Relaxed crystal structures

Tl3VO4 (P63), relaxed in r2SCAN+rVV10:
{"group": "P6_3", "cell": {"a": 8.239, "c": 5.314}, "sites": [["Tl", "6c", 0.3475, 0.2556, 0.43], ["V", "2b", "1/3", "2/3", 0.4537], ["O", "2b", "1/3", "2/3", 0.783], ["O", "6c", 0.1164, 0.5011, 0.352]]}

Sr10V6O25 (P-6), relaxed in r2SCAN+rVV10:
{"group": "P-6", "cell": {"a": 10.028, "c": 7.393}, "sites": [["Sr", "2h", "1/3", "2/3", 0.2447], ["Sr", "2i", "2/3", "1/3", 0.2478], ["Sr", "3j", 0.2271, 0.9931, 0], ["Sr", "3k", 0.7364, 0.0127, 0.5], ["V", "3j", 0.408, 0.3743, 0], ["V", "3k", 0.6094, 0.6419, 0.5], ["O", "1a", 0, 0, 0], ["O", "3j", 0.3243, 0.4875, 0], ["O", "3j", 0.6044, 0.4766, 0], ["O", "6l", 0.3557, 0.2593, 0.1866], ["O", "3k", 0.6819, 0.5189, 0.5], ["O", "3k", 0.4107, 0.5418, 0.5], ["O", "6l", 0.671, 0.7629, 0.32]]}

Tl3VO4 (Imm2), relaxed in r2SCAN+rVV10:
{"group": "Imm2", "cell": {"a": 5.84, "b": 8.147, "c": 6.362}, "sites": [["V", "2a", 0, 0, 0], ["O", "4c", 0.2464, 0, 0.1497], ["O", "4d", 0, 0.1732, 0.8489], ["Tl", "4d", 0, 0.2642, 0.4751], ["Tl", "2b", 0, 0.5, 0.966]]}

TlVO3 (Pbcm), relaxed in r2SCAN+rVV10:
{"group": "Pbcm", "cell": {"a": 5.121, "b": 11.024, "c": 5.718}, "sites": [["Tl", "4d", 0.935, 0.4033, 0.25], ["V", "4d", 0.4614, 0.1653, 0.25], ["O", "4d", 0.58, 0.0276, 0.25], ["O", "4d", 0.1394, 0.1577, 0.25], ["O", "4c", 0.5746, 0.25, 0]]}

Sr7V4O17 (R-3m), relaxed in r2SCAN+rVV10:
{"group": "R-3m", "cell": {"a": 7.428, "c": 27.603}, "sites": [["Sr", "3b", 0, 0, 0.5], ["Sr", "18h", 0.8329, 0.1671, 0.0669], ["V", "6c", 0, 0, 0.3768], ["V", "6c", 0, 0, 0.1548], ["O", "3a", 0, 0, 0], ["O", "6c", 0, 0, 0.3149], ["O", "6c", 0, 0, 0.2167], ["O", "18h", 0.1236, 0.8764, 0.3981], ["O", "18h", 0.1221, 0.8779, 0.1301]]}

Ba10V6O25 (P-6), relaxed in r2SCAN+rVV10:
{"group": "P-6", "cell": {"a": 10.416, "c": 7.84}, "sites": [["Ba", "2h", "1/3", "2/3", 0.245], ["Ba", "2i", "2/3", "1/3", 0.2474], ["Ba", "3j", 0.2253, 0.9839, 0], ["Ba", "3k", 0.7421, 0.0169, 0.5], ["V", "3j", 0.4081, 0.3729, 0], ["V", "3k", 0.6054, 0.6397, 0.5], ["O", "1a", 0, 0, 0], ["O", "3j", 0.3321, 0.4862, 0], ["O", "3j", 0.597, 0.4705, 0], ["O", "6l", 0.3557, 0.2624, 0.1773], ["O", "3k", 0.6763, 0.522, 0.5], ["O", "3k", 0.4145, 0.5414, 0.5], ["O", "6l", 0.6634, 0.7555, 0.3289]]}

LiVO2 (Cm), relaxed in r2SCAN+rVV10:
{"group": "Cm", "cell": {"a": 4.852, "b": 8.386, "c": 5.186, "beta": 108.08}, "sites": [["V", "2a", 0.038, 0, 0], ["V", "4b", 0.4752, 0.1455, 0.9987], ["Li", "2a", 0.512, 0, 0.5138], ["Li", "4b", 0.4941, 0.3305, 0.4962], ["O", "2a", 0.7433, 0, 0.237], ["O", "4b", 0.741, 0.3307, 0.2359], ["O", "2a", 0.2365, 0, 0.7222], ["O", "4b", 0.2562, 0.3335, 0.78]]}

LiVO2 (P63/mmc), relaxed in r2SCAN:
{"group": "P6_3/mmc", "cell": {"a": 2.718, "c": 10.081}, "sites": [["Li", "2a", 0, 0, 0], ["V", "2c", "1/3", "2/3", 0.25], ["O", "4f", "1/3", "2/3", 0.6291]]}
